Relaxed structures from a DFT study of the etch step (*Si)2GeF2 + HF(g) + H2O(g) → (*Si)GeF3 + *SiH + H2O(g) (HF breaking the Ge-Si back bond, with H2O as the proton's relay; once the site has reacted with 1 HF) on Si0.5Ge0.5(100)-(2×1), with one H on each dimer atom

They can include metastable forms and reference structures, such as a clean host or a free molecule. Learned potentials proposed many of the starting structures, and made any amorphous part.

A slab (F3Ge28H27OSi28), relaxed in r2SCAN+rVV10 with the first 32 atoms held:
87
Lattice="11.0667 0 0 0 11.0667 0 0 0 27.5" pbc="T T F"
H 3.598 0.842 6.015
H 9.121 0.841 6.005
H 4.704 1.916 6.021
H 10.257 1.954 6.036
H 0.807 3.582 6.037
H 6.372 3.599 6.017
H 1.93 4.685 6.029
H 7.483 4.721 6.046
H 9.133 6.326 6.044
H 3.584 6.371 6
H 4.724 7.489 6.036
H 10.237 7.505 6.044
H 0.831 9.102 6.049
H 6.342 9.119 6.042
H 1.928 10.234 6.017
H 7.467 10.225 6.018
Ge 2.767 0 6.959
Ge 8.3 0 6.959
Si 0 2.767 6.959
Ge 5.533 2.767 6.959
Ge 2.767 5.533 6.959
Si 8.3 5.533 6.959
Si 0 8.3 6.959
Si 5.533 8.3 6.959
Si 1.383 1.383 8.343
Ge 6.917 1.383 8.343
Si 4.15 4.15 8.343
Ge 9.683 4.15 8.343
Si 1.383 6.917 8.343
Si 6.917 6.917 8.343
Ge 4.15 9.683 8.343
Ge 9.683 9.683 8.343
Si 2.725 2.805 9.674
Si 0.054 5.51 9.705
Ge 5.552 5.527 9.72
Ge 2.733 8.288 9.74
Si 8.256 8.308 9.688
Si 5.55 11.049 9.716
Ge 0.003 0.027 9.762
Ge 8.327 2.754 9.782
Ge 4.116 1.383 10.987
Ge 9.664 6.903 10.982
Si 1.368 4.121 11.137
Si 6.951 4.172 11.091
Si 1.37 9.677 11.099
Si 9.714 1.401 11.189
Ge 4.162 6.925 11.173
Ge 6.917 9.677 11.174
Ge 5.541 2.772 12.37
Si 8.332 5.551 12.394
Ge 11.005 8.291 12.43
Si 2.765 11.05 12.359
Ge 8.336 0.05 12.624
Si 0.023 2.732 12.558
Ge 2.751 5.509 12.573
Si 5.507 8.313 12.601
Si 1.459 1.285 13.819
Si 6.906 6.791 13.793
Si 4.091 9.784 13.837
Ge 4.215 4.086 13.922
Ge 9.656 4.191 13.866
Ge 1.322 6.96 13.924
Si 9.816 9.73 13.923
Ge 6.826 1.458 13.963
Ge 8.198 8.371 15.04
Si 4.98 0.477 15.115
Ge 3.251 2.196 15.123
Si 6.041 5.06 15.123
Ge 2.296 8.856 15.116
Si 0.573 10.595 15.124
Ge 7.773 3.335 15.187
Si 0.038 5.472 15.259
F 6.882 9.434 15.587
H 0.979 4.521 15.917
F 8.841 0.516 16.173
H 10.34 6.176 16.319
H 5.251 0.127 16.538
H 5.685 5.517 16.497
H 0.294 10.98 16.531
H 2.82 2.547 16.554
H 8.154 3.056 16.642
H 2.704 8.507 16.557
F 8.681 7.892 16.678
H 8.518 0.023 16.956
H 7.047 10.133 17.724
H 8.335 9.36 17.894
O 7.948 10.236 18.057

A slab (F3Ge28H27OSi28), relaxed in r2SCAN+rVV10 with the first 32 atoms held:
87
Lattice="11.0667 0 0 0 11.0667 0 0 0 27.5" pbc="T T F"
H 3.598 0.842 6.015
H 9.121 0.841 6.005
H 4.704 1.916 6.021
H 10.257 1.954 6.036
H 0.807 3.582 6.037
H 6.372 3.599 6.017
H 1.93 4.685 6.029
H 7.483 4.721 6.046
H 9.133 6.326 6.044
H 3.584 6.371 6
H 4.724 7.489 6.036
H 10.237 7.505 6.044
H 0.831 9.102 6.049
H 6.342 9.119 6.042
H 1.928 10.234 6.017
H 7.467 10.225 6.018
Ge 2.767 0 6.959
Ge 8.3 0 6.959
Si 0 2.767 6.959
Ge 5.533 2.767 6.959
Ge 2.767 5.533 6.959
Si 8.3 5.533 6.959
Si 0 8.3 6.959
Si 5.533 8.3 6.959
Si 1.383 1.383 8.343
Ge 6.917 1.383 8.343
Si 4.15 4.15 8.343
Ge 9.683 4.15 8.343
Si 1.383 6.917 8.343
Si 6.917 6.917 8.343
Ge 4.15 9.683 8.343
Ge 9.683 9.683 8.343
Si 2.726 2.81 9.675
Si 0.057 5.511 9.705
Ge 5.553 5.527 9.727
Ge 2.741 8.283 9.741
Si 8.251 8.305 9.687
Si 5.544 11.047 9.715
Ge 0.007 0.023 9.758
Ge 8.324 2.76 9.779
Ge 4.116 1.386 10.986
Ge 9.66 6.899 10.978
Si 1.387 4.143 11.141
Si 6.957 4.178 11.102
Si 1.378 9.674 11.096
Si 9.716 1.404 11.171
Ge 4.158 6.917 11.188
Ge 6.883 9.65 11.17
Ge 5.531 2.782 12.372
Si 8.335 5.563 12.412
Ge 11.021 8.273 12.417
Si 2.764 11.054 12.36
Si 0.032 2.749 12.522
Ge 8.313 0.037 12.564
Ge 2.76 5.525 12.621
Si 5.485 8.294 12.641
Si 1.456 1.317 13.789
Si 6.908 6.786 13.838
Si 9.796 9.735 13.842
Ge 6.824 1.429 13.92
Ge 9.683 4.187 13.851
Si 4.05 9.777 13.865
Ge 4.244 4.091 13.964
Ge 1.304 6.977 13.975
Ge 8.296 8.326 15.036
Si 4.982 0.469 15.104
Ge 3.254 2.188 15.123
Ge 7.821 3.277 15.143
Ge 2.201 8.927 15.145
Si 0.49 10.668 15.066
Si 6.104 5.009 15.17
Si 0.142 5.352 15.27
H 1.178 4.342 15.631
F 4.152 6.913 15.635
F 7.15 9.425 15.873
H 0.093 0.027 16.44
H 4.582 7.441 16.353
H 5.289 0.119 16.522
H 10.59 5.844 16.521
F 8.993 7.627 16.476
H 2.82 2.497 16.563
H 8.243 2.904 16.573
H 5.882 5.342 16.599
H 2.503 8.686 16.631
H 5.983 8.752 16.921
O 5.257 8.265 17.359
H 4.659 8.94 17.696

A slab (F3Ge28H27OSi28), relaxed in r2SCAN+rVV10 with the first 32 atoms held:
87
Lattice="11.0667 0 0 0 11.0667 0 0 0 27.5" pbc="T T F"
H 3.598 0.842 6.015
H 9.121 0.841 6.005
H 4.704 1.916 6.021
H 10.257 1.954 6.036
H 0.807 3.582 6.037
H 6.372 3.599 6.017
H 1.93 4.685 6.029
H 7.483 4.721 6.046
H 9.133 6.326 6.044
H 3.584 6.371 6
H 4.724 7.489 6.036
H 10.237 7.505 6.044
H 0.831 9.102 6.049
H 6.342 9.119 6.042
H 1.928 10.234 6.017
H 7.467 10.225 6.018
Ge 2.767 0 6.959
Ge 8.3 0 6.959
Si 0 2.767 6.959
Ge 5.533 2.767 6.959
Ge 2.767 5.533 6.959
Si 8.3 5.533 6.959
Si 0 8.3 6.959
Si 5.533 8.3 6.959
Si 1.383 1.383 8.343
Ge 6.917 1.383 8.343
Si 4.15 4.15 8.343
Ge 9.683 4.15 8.343
Si 1.383 6.917 8.343
Si 6.917 6.917 8.343
Ge 4.15 9.683 8.343
Ge 9.683 9.683 8.343
Si 2.723 2.81 9.676
Si 0.054 5.512 9.707
Ge 5.554 5.525 9.722
Ge 2.73 8.288 9.733
Si 8.258 8.306 9.689
Si 5.55 11.05 9.713
Ge 0.004 0.024 9.763
Ge 8.329 2.751 9.784
Ge 4.118 1.385 10.982
Ge 9.668 6.907 10.99
Si 1.369 4.131 11.143
Si 6.961 4.176 11.096
Si 1.376 9.676 11.099
Si 9.717 1.396 11.192
Ge 4.145 6.916 11.162
Ge 6.909 9.671 11.168
Ge 5.54 2.777 12.365
Si 8.329 5.568 12.407
Ge 11.031 8.277 12.44
Si 2.767 11.055 12.353
Ge 8.343 0.027 12.62
Si 0.019 2.744 12.551
Ge 2.747 5.52 12.594
Si 5.472 8.316 12.576
Si 1.455 1.291 13.801
Si 6.86 6.814 13.77
Si 4.073 9.779 13.838
Ge 6.826 1.445 13.941
Ge 4.217 4.078 13.932
Ge 9.67 4.215 13.878
Si 9.819 9.697 13.924
Ge 1.327 6.97 13.979
Ge 8.244 8.276 15.036
Si 4.992 0.457 15.11
Ge 3.258 2.174 15.119
Si 6.045 5.062 15.125
Si 0.556 10.621 15.12
Ge 7.782 3.329 15.165
Ge 2.288 8.885 15.165
Si 0.156 5.363 15.288
H 1.182 4.327 15.603
F 7.208 9.393 15.968
F 8.791 7.348 16.411
H 0.2 0.06 16.473
H 5.296 0.087 16.519
H 5.708 5.511 16.505
H 2.833 2.514 16.555
H 8.168 2.99 16.614
H 10.647 5.856 16.555
H 2.733 8.56 16.592
F 0.068 8.569 17.32
H 8.241 9.583 17.543
H 10.306 8.939 17.638
O 9.007 9.709 18.125
H 9.126 10.659 18.198

A slab (F3Ge28H27OSi28), relaxed in r2SCAN+rVV10 with the first 32 atoms held:
87
Lattice="11.0667 0 0 0 11.0667 0 0 0 27.5" pbc="T T F"
H 3.598 0.842 6.015
H 9.121 0.841 6.005
H 4.704 1.916 6.021
H 10.257 1.954 6.036
H 0.807 3.582 6.037
H 6.372 3.599 6.017
H 1.93 4.685 6.029
H 7.483 4.721 6.046
H 9.133 6.326 6.044
H 3.584 6.371 6
H 4.724 7.489 6.036
H 10.237 7.505 6.044
H 0.831 9.102 6.049
H 6.342 9.119 6.042
H 1.928 10.234 6.017
H 7.467 10.225 6.018
Ge 2.767 0 6.959
Ge 8.3 0 6.959
Si 0 2.767 6.959
Ge 5.533 2.767 6.959
Ge 2.767 5.533 6.959
Si 8.3 5.533 6.959
Si 0 8.3 6.959
Si 5.533 8.3 6.959
Si 1.383 1.383 8.343
Ge 6.917 1.383 8.343
Si 4.15 4.15 8.343
Ge 9.683 4.15 8.343
Si 1.383 6.917 8.343
Si 6.917 6.917 8.343
Ge 4.15 9.683 8.343
Ge 9.683 9.683 8.343
Si 2.725 2.805 9.675
Si 0.054 5.509 9.705
Ge 5.553 5.526 9.721
Ge 2.733 8.288 9.739
Si 8.255 8.308 9.688
Si 5.549 11.05 9.716
Ge 0.004 0.027 9.763
Ge 8.327 2.754 9.782
Ge 4.117 1.384 10.988
Ge 9.663 6.903 10.98
Si 1.367 4.12 11.137
Si 6.952 4.172 11.093
Si 1.372 9.677 11.1
Si 9.713 1.399 11.189
Ge 4.16 6.923 11.171
Ge 6.916 9.679 11.173
Ge 5.543 2.77 12.371
Si 8.331 5.555 12.396
Ge 11.008 8.288 12.427
Si 2.767 11.049 12.362
Ge 8.334 0.052 12.625
Si 0.021 2.733 12.558
Ge 2.752 5.507 12.573
Si 5.502 8.315 12.596
Si 1.461 1.289 13.818
Si 6.896 6.796 13.788
Si 4.096 9.787 13.843
Ge 4.214 4.082 13.922
Ge 9.653 4.193 13.869
Ge 1.322 6.958 13.924
Si 9.813 9.722 13.917
Ge 6.824 1.456 13.967
Ge 8.193 8.367 15.034
Si 4.993 0.466 15.133
Ge 3.26 2.186 15.125
Si 6.037 5.064 15.121
Ge 2.296 8.855 15.115
Si 0.573 10.591 15.108
Ge 7.768 3.338 15.187
Si 0.067 5.442 15.257
F 6.953 9.447 15.668
H 1.033 4.469 15.845
F 8.807 0.557 16.15
H 10.414 6.104 16.373
H 5.683 5.525 16.494
H 0.291 10.974 16.518
H 5.269 0.114 16.55
H 2.821 2.544 16.553
H 8.146 3.071 16.645
F 8.723 7.795 16.637
H 2.69 8.513 16.562
H 8.786 11.041 16.933
H 8.722 9.185 17.734
O 8.83 10.081 18.103
H 9.701 10.084 18.511

A slab (F3Ge28H25Si28), relaxed in r2SCAN+rVV10 with the first 32 atoms held:
84
Lattice="11.0667 0 0 0 11.0667 0 0 0 27.5" pbc="T T F"
H 3.598 0.842 6.015
H 9.121 0.841 6.005
H 4.704 1.916 6.021
H 10.257 1.954 6.036
H 0.807 3.582 6.037
H 6.372 3.599 6.017
H 1.93 4.685 6.029
H 7.483 4.721 6.046
H 9.133 6.326 6.044
H 3.584 6.371 6
H 4.724 7.489 6.036
H 10.237 7.505 6.044
H 0.831 9.102 6.049
H 6.342 9.119 6.042
H 1.928 10.234 6.017
H 7.467 10.225 6.018
Ge 2.767 0 6.959
Ge 8.3 0 6.959
Si 0 2.767 6.959
Ge 5.533 2.767 6.959
Ge 2.767 5.533 6.959
Si 8.3 5.533 6.959
Si 0 8.3 6.959
Si 5.533 8.3 6.959
Si 1.383 1.383 8.343
Ge 6.917 1.383 8.343
Si 4.15 4.15 8.343
Ge 9.683 4.15 8.343
Si 1.383 6.917 8.343
Si 6.917 6.917 8.343
Ge 4.15 9.683 8.343
Ge 9.683 9.683 8.343
Si 2.726 2.807 9.673
Si 0.057 5.515 9.704
Ge 5.542 5.533 9.721
Si 8.258 8.307 9.689
Si 5.554 11.046 9.712
Ge 0.005 0.023 9.765
Ge 8.33 2.747 9.764
Ge 2.728 8.289 9.761
Ge 4.112 1.372 10.976
Ge 9.646 6.883 10.983
Si 1.382 4.14 11.135
Si 6.936 4.143 11.056
Si 1.34 9.668 11.134
Si 9.728 1.42 11.176
Ge 4.179 6.941 11.2
Ge 6.915 9.673 11.173
Ge 5.526 2.77 12.359
Si 8.302 5.503 12.353
Si 2.775 11.042 12.357
Si 0.042 2.755 12.545
Ge 10.972 8.241 12.478
Ge 8.328 0.081 12.588
Ge 2.759 5.524 12.594
Si 5.543 8.315 12.641
Si 1.516 1.343 13.788
Ge 9.656 4.193 13.843
Si 6.964 6.779 13.783
Ge 6.815 1.459 13.947
Ge 4.249 4.11 13.931
Si 4.1 9.789 13.851
Si 9.838 9.814 13.893
Ge 1.321 6.955 13.975
H 8.043 7.452 14.564
Si 4.986 0.48 15.134
Ge 3.286 2.228 15.125
Si 6.087 5.067 15.125
Ge 2.288 8.887 15.131
Si 0.611 10.679 15.067
Ge 7.795 3.314 15.175
Si 10.999 5.537 15.28
F 6.745 9.184 15.7
Ge 8.468 9.433 15.809
H 0.788 4.625 16.09
H 10.136 6.328 16.196
H 0.223 0.002 16.452
H 5.286 0.134 16.546
H 2.817 2.571 16.546
H 5.726 5.509 16.501
H 8.204 2.961 16.609
H 2.67 8.573 16.583
F 8.445 10.972 16.616
F 8.92 8.346 17.068

A slab (F3Ge28H25Si28), relaxed in r2SCAN+rVV10 with the first 32 atoms held:
84
Lattice="11.0667 0 0 0 11.0667 0 0 0 27.5" pbc="T T F"
H 3.598 0.842 6.015
H 9.121 0.841 6.005
H 4.704 1.916 6.021
H 10.257 1.954 6.036
H 0.807 3.582 6.037
H 6.372 3.599 6.017
H 1.93 4.685 6.029
H 7.483 4.721 6.046
H 9.133 6.326 6.044
H 3.584 6.371 6
H 4.724 7.489 6.036
H 10.237 7.505 6.044
H 0.831 9.102 6.049
H 6.342 9.119 6.042
H 1.928 10.234 6.017
H 7.467 10.225 6.018
Ge 2.767 0 6.959
Ge 8.3 0 6.959
Si 0 2.767 6.959
Ge 5.533 2.767 6.959
Ge 2.767 5.533 6.959
Si 8.3 5.533 6.959
Si 0 8.3 6.959
Si 5.533 8.3 6.959
Si 1.383 1.383 8.343
Ge 6.917 1.383 8.343
Si 4.15 4.15 8.343
Ge 9.683 4.15 8.343
Si 1.383 6.917 8.343
Si 6.917 6.917 8.343
Ge 4.15 9.683 8.343
Ge 9.683 9.683 8.343
Si 2.726 2.807 9.673
Si 0.057 5.515 9.703
Ge 5.542 5.532 9.721
Si 8.259 8.306 9.689
Si 5.554 11.046 9.712
Ge 0.005 0.024 9.765
Ge 8.33 2.747 9.765
Ge 2.729 8.288 9.761
Ge 4.114 1.372 10.977
Ge 9.644 6.881 10.984
Si 1.381 4.14 11.134
Si 6.936 4.143 11.057
Si 1.341 9.669 11.131
Si 9.729 1.421 11.177
Ge 4.18 6.94 11.203
Ge 6.916 9.672 11.173
Ge 5.527 2.77 12.36
Si 8.301 5.502 12.356
Si 2.776 11.041 12.356
Si 0.042 2.755 12.546
Ge 10.976 8.24 12.473
Ge 8.328 0.081 12.588
Ge 2.757 5.523 12.595
Si 5.545 8.316 12.643
Si 1.518 1.344 13.787
Ge 9.654 4.192 13.846
Si 6.965 6.78 13.788
Ge 4.248 4.11 13.932
Si 4.1 9.788 13.851
Si 9.844 9.813 13.887
Ge 6.814 1.458 13.951
Ge 1.319 6.956 13.976
H 8.042 7.447 14.578
Si 4.984 0.479 15.136
Ge 3.286 2.229 15.126
Si 6.085 5.067 15.127
Ge 2.288 8.887 15.131
Si 0.612 10.68 15.065
Ge 7.793 3.314 15.18
Si 10.967 5.568 15.282
F 6.743 9.192 15.69
Ge 8.465 9.458 15.8
H 10.078 6.385 16.149
H 0.731 4.686 16.151
H 0.219 -0.001 16.449
H 5.279 0.133 16.549
H 2.817 2.569 16.547
H 5.723 5.505 16.504
H 8.198 2.968 16.616
H 2.669 8.576 16.585
F 8.42 11.026 16.553
F 8.912 8.42 17.102

A slab (F3Ge28H25Si28), relaxed in r2SCAN+rVV10 with the first 32 atoms held:
84
Lattice="11.0667 0 0 0 11.0667 0 0 0 27.5" pbc="T T F"
H 3.598 0.842 6.015
H 9.121 0.841 6.005
H 4.704 1.916 6.021
H 10.257 1.954 6.036
H 0.807 3.582 6.037
H 6.372 3.599 6.017
H 1.93 4.685 6.029
H 7.483 4.721 6.046
H 9.133 6.326 6.044
H 3.584 6.371 6
H 4.724 7.489 6.036
H 10.237 7.505 6.044
H 0.831 9.102 6.049
H 6.342 9.119 6.042
H 1.928 10.234 6.017
H 7.467 10.225 6.018
Ge 2.767 0 6.959
Ge 8.3 0 6.959
Si 0 2.767 6.959
Ge 5.533 2.767 6.959
Ge 2.767 5.533 6.959
Si 8.3 5.533 6.959
Si 0 8.3 6.959
Si 5.533 8.3 6.959
Si 1.383 1.383 8.343
Ge 6.917 1.383 8.343
Si 4.15 4.15 8.343
Ge 9.683 4.15 8.343
Si 1.383 6.917 8.343
Si 6.917 6.917 8.343
Ge 4.15 9.683 8.343
Ge 9.683 9.683 8.343
Si 2.724 2.806 9.673
Si 0.048 5.507 9.703
Ge 5.554 5.527 9.726
Ge 2.745 8.284 9.72
Si 8.254 8.303 9.689
Si 5.551 11.042 9.713
Ge 11.065 0.036 9.76
Ge 8.323 2.767 9.806
Ge 4.127 1.387 10.975
Ge 9.679 6.916 10.985
Si 1.357 4.117 11.134
Si 6.963 4.218 11.134
Si 1.41 9.696 11.056
Si 9.694 1.379 11.211
Ge 4.137 6.907 11.167
Ge 6.899 9.655 11.174
Ge 5.55 2.766 12.36
Ge 0.018 8.301 12.363
Si 2.774 11.062 12.351
Si 8.361 5.615 12.464
Si 0.012 2.734 12.555
Ge 2.736 5.494 12.584
Si 5.453 8.309 12.594
Ge 8.327 11.053 12.639
Si 1.44 1.275 13.803
Si 6.8 6.786 13.829
Ge 6.811 1.418 13.942
Ge 4.173 4.023 13.908
Ge 9.667 4.197 13.89
Ge 1.322 6.97 13.925
Si 9.851 9.649 13.853
Si 4.061 9.783 13.852
H 9.204 8.587 14.675
Si 4.972 0.461 15.132
Ge 3.22 2.156 15.127
Si 5.985 4.974 15.105
Ge 2.273 8.865 15.144
Si 0.532 10.59 15.08
Ge 7.768 3.297 15.158
Si 11.025 5.572 15.281
F 7.43 9.866 15.732
Ge 7.16 8.143 15.763
H 0.847 4.701 16.1
H 10.162 6.371 16.19
H 5.265 0.1 16.542
H 2.79 2.538 16.549
H 5.667 5.418 16.49
F 5.578 8.175 16.49
H 0.148 11.016 16.456
H 8.149 2.977 16.61
H 2.673 8.526 16.582
F 8.168 7.63 17.064

A slab (F3Ge28H25Si28), relaxed in r2SCAN+rVV10 with the first 32 atoms held:
84
Lattice="11.0667 0 0 0 11.0667 0 0 0 27.5" pbc="T T F"
H 3.598 0.842 6.015
H 9.121 0.841 6.006
H 4.704 1.916 6.021
H 10.257 1.954 6.036
H 0.807 3.582 6.037
H 6.372 3.599 6.017
H 1.93 4.685 6.029
H 7.483 4.721 6.046
H 9.133 6.326 6.044
H 3.584 6.371 6
H 4.724 7.488 6.036
H 10.237 7.505 6.044
H 0.831 9.102 6.049
H 6.342 9.119 6.042
H 1.928 10.234 6.017
H 7.467 10.225 6.018
Ge 2.767 0 6.959
Ge 8.3 0 6.959
Si 0 2.767 6.959
Ge 5.533 2.767 6.959
Ge 2.767 5.533 6.959
Si 8.3 5.533 6.959
Si 0 8.3 6.959
Si 5.533 8.3 6.959
Si 1.383 1.383 8.343
Ge 6.917 1.383 8.343
Si 4.15 4.15 8.343
Ge 9.683 4.15 8.343
Si 1.383 6.917 8.343
Si 6.917 6.917 8.343
Ge 4.15 9.683 8.343
Ge 9.683 9.683 8.343
Si 2.725 2.808 9.674
Si 0.056 5.515 9.705
Ge 5.543 5.532 9.721
Si 8.26 8.306 9.69
Si 5.554 11.046 9.713
Ge 0.004 0.023 9.766
Ge 8.329 2.746 9.765
Ge 2.726 8.288 9.762
Ge 4.112 1.372 10.978
Ge 9.645 6.883 10.986
Si 1.381 4.14 11.136
Si 6.936 4.142 11.058
Si 1.339 9.668 11.135
Si 9.728 1.421 11.178
Ge 4.18 6.942 11.2
Ge 6.916 9.673 11.174
Ge 5.525 2.771 12.362
Si 8.302 5.502 12.357
Si 2.774 11.042 12.36
Si 0.041 2.755 12.548
Ge 10.973 8.24 12.482
Ge 8.33 0.079 12.591
Ge 2.759 5.524 12.595
Si 5.543 8.315 12.642
Si 1.516 1.344 13.791
Ge 9.656 4.194 13.848
Si 6.964 6.78 13.786
Ge 6.814 1.458 13.949
Ge 4.248 4.111 13.936
Si 4.1 9.788 13.855
Si 9.84 9.812 13.898
Ge 1.322 6.955 13.98
H 8.043 7.45 14.57
Si 4.985 0.48 15.139
Ge 3.286 2.229 15.13
Si 6.087 5.066 15.128
Ge 2.288 8.888 15.136
Si 0.611 10.681 15.072
Ge 7.794 3.311 15.181
Si 11.001 5.535 15.286
F 6.742 9.19 15.699
Ge 8.466 9.43 15.814
H 0.792 4.621 16.093
H 10.143 6.324 16.209
H 0.225 0.003 16.457
H 5.729 5.507 16.505
H 5.28 0.137 16.553
H 2.819 2.568 16.553
H 8.197 2.961 16.617
H 2.667 8.576 16.59
F 8.445 10.966 16.627
F 8.909 8.337 17.072

A slab (F3Ge28H25Si28), relaxed in r2SCAN+rVV10 with the first 32 atoms held:
84
Lattice="11.0667 0 0 0 11.0667 0 0 0 27.5" pbc="T T F"
H 3.598 0.842 6.015
H 9.121 0.841 6.005
H 4.704 1.916 6.021
H 10.257 1.954 6.036
H 0.807 3.582 6.037
H 6.372 3.599 6.017
H 1.93 4.685 6.029
H 7.483 4.721 6.046
H 9.133 6.326 6.044
H 3.584 6.371 6
H 4.724 7.489 6.036
H 10.237 7.505 6.044
H 0.831 9.102 6.049
H 6.342 9.119 6.042
H 1.928 10.234 6.017
H 7.467 10.225 6.018
Ge 2.767 0 6.959
Ge 8.3 0 6.959
Si 0 2.767 6.959
Ge 5.533 2.767 6.959
Ge 2.767 5.533 6.959
Si 8.3 5.533 6.959
Si 0 8.3 6.959
Si 5.533 8.3 6.959
Si 1.383 1.383 8.343
Ge 6.917 1.383 8.343
Si 4.15 4.15 8.343
Ge 9.683 4.15 8.343
Si 1.383 6.917 8.343
Si 6.917 6.917 8.343
Ge 4.15 9.683 8.343
Ge 9.683 9.683 8.343
Si 2.72 2.807 9.675
Si 0.047 5.509 9.705
Ge 5.555 5.53 9.729
Si 8.253 8.301 9.692
Si 5.546 11.037 9.709
Ge 0.012 0.019 9.757
Ge 8.318 2.783 9.768
Ge 2.75 8.279 9.754
Ge 4.105 1.362 10.97
Ge 9.65 6.889 10.993
Si 9.732 1.448 11.129
Si 1.368 4.137 11.139
Si 6.951 4.185 11.114
Si 1.365 9.654 11.108
Ge 4.192 6.923 11.213
Ge 6.912 9.674 11.172
Ge 5.52 2.757 12.342
Ge 10.991 8.265 12.442
Si 2.762 11.032 12.358
Ge 8.345 0.114 12.506
Si 0.028 2.737 12.548
Si 8.344 5.549 12.453
Ge 2.734 5.527 12.588
Si 5.538 8.321 12.671
Si 1.448 1.267 13.809
Si 9.764 9.795 13.786
Ge 6.816 1.426 13.903
Ge 4.163 4.024 13.889
Ge 9.656 4.159 13.903
Si 6.887 6.739 13.886
Si 4.055 9.759 13.865
Ge 1.284 6.945 13.981
H 8.662 9.128 14.524
Si 5.004 0.433 15.108
Ge 3.253 2.137 15.125
Si 5.957 4.954 15.116
Si 0.48 10.606 15.076
Ge 7.746 3.278 15.179
Ge 2.224 8.874 15.152
Si 0.194 5.27 15.28
H 1.245 4.227 15.469
Ge 8.064 7.534 15.841
F 9.773 7.823 16.062
H 5.366 0.048 16.499
H 5.547 5.386 16.478
H 0.102 11.031 16.452
H 2.844 2.503 16.557
H 8.126 2.918 16.62
H 10.759 5.644 16.62
H 2.62 8.565 16.602
F 7.304 8.875 16.626
F 7.941 6.28 17.038
